Relaxed structures from a DFT study of SiH4 adsorbed on α-cristobalite SiO2(101) with 4.9 Si-H per nm²

They can include metastable forms and reference structures, such as a clean host or a free molecule. Learned potentials proposed many of the starting structures, and made any amorphous part.

A slab (H20O56Si33), relaxed in r2SCAN+rVV10 with the first 40 atoms held:
109
Lattice="12.8567 0 0 -2.0524 12.6918 0 0 0 25" pbc="T T F"
H 7.08 2.814 5
H 3.353 5.987 5
H -0.375 9.16 5
H 8.755 12.333 5
H 1.73 0.184 5.474
H 10.859 3.357 5.474
H 7.132 6.53 5.474
H 3.405 9.703 5.474
O 5.86 1.102 6.332
O 2.133 4.275 6.332
O 11.262 7.448 6.332
O 7.535 10.621 6.332
Si 6.589 2.542 6.355
Si 2.862 5.715 6.355
Si -0.866 8.888 6.355
Si 8.264 12.061 6.355
Si 2.254 0.294 6.843
O 9.267 0.518 6.773
Si 11.383 3.467 6.843
O 5.539 3.691 6.773
Si 7.656 6.64 6.843
O 1.812 6.864 6.773
Si 3.929 9.813 6.843
O 10.941 10.037 6.773
O 0 2.816 6.898
O 9.129 5.989 6.898
O 5.402 9.162 6.898
O 1.675 12.335 6.898
Si 5.232 0.017 7.345
O 2.383 1.84 7.29
Si 1.505 3.19 7.345
O 11.512 5.013 7.29
Si 10.634 6.363 7.345
O 7.785 8.186 7.29
Si 6.907 9.536 7.345
O 4.058 11.358 7.29
O 7.806 2.577 7.414
O 4.078 5.75 7.414
O 0.351 8.923 7.414
O 9.48 12.096 7.414
Si 9.104 1.719 7.845
Si 5.376 4.892 7.845
Si 1.649 8.065 7.844
Si 10.778 11.238 7.844
O 10.408 2.672 7.865
O 6.68 5.846 7.865
O 2.953 9.019 7.865
O -0.774 12.192 7.865
O 5.264 0.643 8.835
O 1.541 3.82 8.834
O 10.664 6.988 8.836
O 6.941 10.161 8.835
O 8.899 1.126 9.331
O 5.173 4.298 9.33
O 1.446 7.471 9.329
O 10.574 10.645 9.329
Si 4.705 0.366 10.322
O 0.235 2.1 10.306
Si 0.977 3.536 10.318
O 9.355 5.276 10.322
Si 10.103 6.709 10.323
O 5.632 8.45 10.322
Si 6.38 9.883 10.32
O 1.909 11.623 10.325
O 3.662 1.525 10.737
O -0.069 4.693 10.733
O 9.059 7.867 10.741
O 5.335 11.043 10.73
Si 9.51 1.277 10.82
Si 5.779 4.449 10.82
Si 2.054 7.62 10.819
Si -1.672 10.792 10.818
O 10.98 0.617 10.893
O 7.246 3.78 10.899
O 3.522 6.953 10.896
O -0.203 10.128 10.892
O 5.929 6.001 11.248
O 2.201 9.172 11.249
Si 12.491 1.001 11.334
O 9.651 2.828 11.253
Si 8.753 4.172 11.344
Si 5.03 7.345 11.341
Si 1.304 10.516 11.342
O -1.528 12.344 11.251
O 5.912 0.4 11.397
O 2.177 3.565 11.4
O 11.308 6.737 11.399
O 7.583 9.916 11.399
O 8.526 0.501 11.838
Si 3.493 2.718 11.826
O 4.79 3.684 11.838
Si -0.234 5.887 11.823
O 1.065 6.851 11.835
Si 8.896 9.064 11.827
O 10.201 10.019 11.834
Si 5.168 12.235 11.821
H 12.544 1.533 12.704
H 8.79 4.691 12.72
H 5.066 7.862 12.718
H 1.338 11.032 12.719
H 3.312 2.179 13.177
H -0.415 5.347 13.174
H 8.712 8.53 13.18
H 4.982 11.693 13.17
H 8.795 11.9 13.514
H 10.202 1.43 14.232
Si 10.37 0.021 14.657
H 7.024 12.18 15.14
H 9.317 12.645 15.75

A slab (H20O56Si33), relaxed in r2SCAN+rVV10 with the first 40 atoms held:
109
Lattice="12.8567 0 0 -2.0524 12.6918 0 0 0 25" pbc="T T F"
H 7.08 2.814 5
H 3.353 5.987 5
H -0.375 9.16 5
H 8.755 12.333 5
H 1.73 0.184 5.474
H 10.859 3.357 5.474
H 7.132 6.53 5.474
H 3.405 9.703 5.474
O 5.86 1.102 6.332
O 2.133 4.275 6.332
O 11.262 7.448 6.332
O 7.535 10.621 6.332
Si 6.589 2.542 6.355
Si 2.862 5.715 6.355
Si -0.866 8.888 6.355
Si 8.264 12.061 6.355
Si 2.254 0.294 6.843
O 9.267 0.518 6.773
Si 11.383 3.467 6.843
O 5.539 3.691 6.773
Si 7.656 6.64 6.843
O 1.812 6.864 6.773
Si 3.929 9.813 6.843
O 10.941 10.037 6.773
O 0 2.816 6.898
O 9.129 5.989 6.898
O 5.402 9.162 6.898
O 1.675 12.335 6.898
Si 5.232 0.017 7.345
O 2.383 1.84 7.29
Si 1.505 3.19 7.345
O 11.512 5.013 7.29
Si 10.634 6.363 7.345
O 7.785 8.186 7.29
Si 6.907 9.536 7.345
O 4.058 11.358 7.29
O 7.806 2.577 7.414
O 4.078 5.75 7.414
O 0.351 8.923 7.414
O 9.48 12.096 7.414
Si 9.104 1.719 7.845
Si 5.376 4.892 7.845
Si 1.649 8.065 7.845
Si 10.778 11.238 7.845
O 10.408 2.673 7.865
O 6.68 5.846 7.865
O 2.953 9.019 7.865
O -0.774 12.192 7.865
O 5.267 0.646 8.834
O 1.539 3.814 8.836
O 10.666 6.989 8.835
O 6.94 10.161 8.836
O 8.9 1.125 9.33
O 5.172 4.299 9.33
O 1.445 7.471 9.331
O 10.572 10.646 9.33
Si 4.699 0.368 10.318
O 0.218 2.112 10.322
Si 0.972 3.541 10.32
O 9.352 5.284 10.325
Si 10.102 6.716 10.321
O 5.626 8.456 10.324
Si 6.376 9.887 10.322
O 1.896 11.629 10.309
O 3.659 1.531 10.73
O -0.068 4.707 10.726
O 9.062 7.879 10.733
O 5.335 11.05 10.733
Si 9.504 1.28 10.821
Si 5.778 4.453 10.821
Si 2.051 7.627 10.82
Si -1.677 10.801 10.819
O 10.97 0.61 10.905
O 7.245 3.785 10.902
O 3.518 6.961 10.905
O -0.21 10.133 10.895
O 9.653 2.833 11.247
O 5.925 6.005 11.249
O 2.195 9.181 11.243
O -1.529 12.354 11.246
Si 12.479 1.004 11.344
Si 8.753 4.176 11.345
Si 5.028 7.35 11.346
Si 1.298 10.526 11.335
O 5.898 0.393 11.402
O 2.172 3.568 11.403
O 11.306 6.747 11.4
O 7.578 9.916 11.404
O 8.512 0.518 11.838
Si 3.49 2.721 11.824
O 4.786 3.688 11.838
Si -0.238 5.894 11.821
O 1.064 6.858 11.84
Si 8.894 9.069 11.826
O 10.191 10.037 11.839
Si 5.164 12.24 11.825
H 12.521 1.519 12.721
H 8.793 4.691 12.722
H 5.069 7.866 12.723
H 1.343 11.057 12.706
H 3.311 2.177 13.174
H -0.42 5.348 13.169
H 8.716 8.526 13.176
H 4.985 11.698 13.175
H -0.249 8.815 13.717
H 2.113 8.667 14.24
Si 0.742 8.516 14.779
H 0.547 7.129 15.26
H 0.549 9.461 15.904

A slab (H20O56Si33), relaxed in r2SCAN+rVV10 with the first 40 atoms held:
109
Lattice="12.8567 0 0 -2.0524 12.6918 0 0 0 25" pbc="T T F"
H 7.08 2.814 5
H 3.353 5.987 5
H -0.375 9.16 5
H 8.755 12.333 5
H 1.73 0.184 5.474
H 10.859 3.357 5.474
H 7.132 6.53 5.474
H 3.405 9.703 5.474
O 5.86 1.102 6.332
O 2.133 4.275 6.332
O 11.262 7.448 6.332
O 7.535 10.621 6.332
Si 6.589 2.542 6.355
Si 2.862 5.715 6.355
Si -0.866 8.888 6.355
Si 8.264 12.061 6.355
Si 2.254 0.294 6.843
O 9.267 0.518 6.773
Si 11.383 3.467 6.843
O 5.539 3.691 6.773
Si 7.656 6.64 6.843
O 1.812 6.864 6.773
Si 3.929 9.813 6.843
O 10.941 10.037 6.773
O 0 2.816 6.898
O 9.129 5.989 6.898
O 5.402 9.162 6.898
O 1.675 12.335 6.898
Si 5.232 0.017 7.345
O 2.383 1.84 7.29
Si 1.505 3.19 7.345
O 11.512 5.013 7.29
Si 10.634 6.363 7.345
O 7.785 8.186 7.29
Si 6.907 9.536 7.345
O 4.058 11.358 7.29
O 7.806 2.577 7.414
O 4.078 5.75 7.414
O 0.351 8.923 7.414
O 9.48 12.096 7.414
Si 9.104 1.719 7.844
Si 5.376 4.892 7.845
Si 1.649 8.065 7.845
Si 10.778 11.238 7.845
O 10.408 2.673 7.865
O 6.68 5.846 7.865
O 2.953 9.019 7.865
O -0.774 12.192 7.865
O 5.264 0.643 8.836
O 1.538 3.816 8.836
O 10.667 6.991 8.835
O 6.94 10.161 8.836
O 8.903 1.119 9.328
O 5.173 4.299 9.33
O 1.445 7.472 9.329
O 10.574 10.645 9.329
Si 4.696 0.372 10.321
O 0.215 2.115 10.321
Si 0.969 3.544 10.32
O 9.339 5.293 10.316
Si 10.097 6.72 10.319
O 5.616 8.462 10.324
Si 6.372 9.891 10.32
O 1.892 11.634 10.324
O 3.658 1.538 10.729
O -0.069 4.71 10.728
O 9.061 7.888 10.727
O 5.334 11.06 10.723
Si 9.506 1.284 10.818
Si 5.775 4.457 10.822
Si 2.048 7.628 10.821
Si -1.678 10.802 10.82
O 10.971 0.614 10.913
O 7.241 3.786 10.908
O 3.514 6.958 10.906
O -0.212 10.131 10.904
O 9.652 2.841 11.227
O 5.924 6.011 11.244
O 2.197 9.182 11.244
O -1.527 12.356 11.242
Si 12.483 1.007 11.346
Si 8.751 4.181 11.338
Si 5.023 7.352 11.345
Si 1.297 10.524 11.344
O 5.898 0.402 11.402
O 2.169 3.571 11.404
O 11.297 6.743 11.403
O 7.57 9.92 11.404
O 8.511 0.524 11.837
Si 3.487 2.726 11.824
O 4.782 3.696 11.839
Si -0.241 5.898 11.823
O 1.054 6.868 11.838
Si 8.89 9.074 11.823
O 10.185 10.044 11.839
Si 5.162 12.245 11.82
H 12.532 1.522 12.722
H 8.804 4.695 12.716
H 5.065 7.866 12.722
H 1.338 11.038 12.721
H 3.31 2.179 13.174
H -0.42 5.352 13.172
H 8.712 8.527 13.172
H 4.987 11.697 13.167
H 9.968 2.169 14.091
H 7.546 2.215 14.177
Si 8.777 1.772 14.879
H 8.757 0.301 15.049
H 8.842 2.417 16.213
